Crystal record: BaSrNH (Cm)

This crystal was built from Ba2NH (P-3m1; itself a randomly generated crystal) by replacing 50% of the Ba by Sr in an ordered pattern.

Method
PBEsol: plane-wave DFT (VASP), gave the structure
HSE06: hybrid DFT (Quantum ESPRESSO), at the PBEsol geometry
MACE-MPA-0: machine-learned potential, relaxed for itself

Computing times, on virtual CPUs of a shared Intel Xeon server
Method | k-points | One run
PBEsol (VASP) | 4×4×4 | not given
r2SCAN (Quantum ESPRESSO) | 4×4×4 | 12 min on 4 CPUs
HSE06 (Quantum ESPRESSO) | 2×2×2 | 3.8 min on 12 CPUs
MACE-MPA-0 | n/a | under 1 s on 1 CPU
One run is the wall time to compute the 12-atom cell from scratch, at fixed geometry with those k-points, plus any analysis of its bands, orbitals and charges, which differs between methods.

Structure
{"space_group": "Cm (No. 8)", "abc_angstrom": [6.563, 11.294, 6.597], "angles": [90, 90.7, 90], "sites": [["H", "2a", 0.0452, 0, 0.994], ["H", "4b", 0.4774, 0.1673, 0.9938], ["N", "2a", 0.0099, 0, 0.5031], ["N", "4b", 0.4951, 0.1667, 0.5038], ["Sr", "4b", 0.1689, 0.1656, 0.7171], ["Ba", "2a", 0.6668, 0, 0.7315], ["Sr", "2a", 0.3306, 0, 0.2894], ["Ba", "4b", 0.3323, 0.3333, 0.2762]]}

Properties
Property | Method and value
Band gap (eV) | PBEsol gives 1.81, HSE06 gives 2.69
Formation energy (eV/atom) | PBEsol gives −0.650, MACE-MPA-0 gives −0.561
Volume per atom (Å³) | PBEsol gives 20.37, MACE-MPA-0 gives 22.39
Mean static permittivity | PBEsol gives 18.8

In PBEsol the gap is nearly direct in this ordered cell; the valence edge is mainly N p. Local-orbital PBEsol in the program SIESTA disagrees on the formation energy, giving −0.857 eV/atom.

Stability
At 0 K, PBEsol finds no imaginary vibration at the zone centre. Its PBEsol energy of mixing from Ba2NH and Sr2NH in the P-3m1 structure is +3 meV/atom.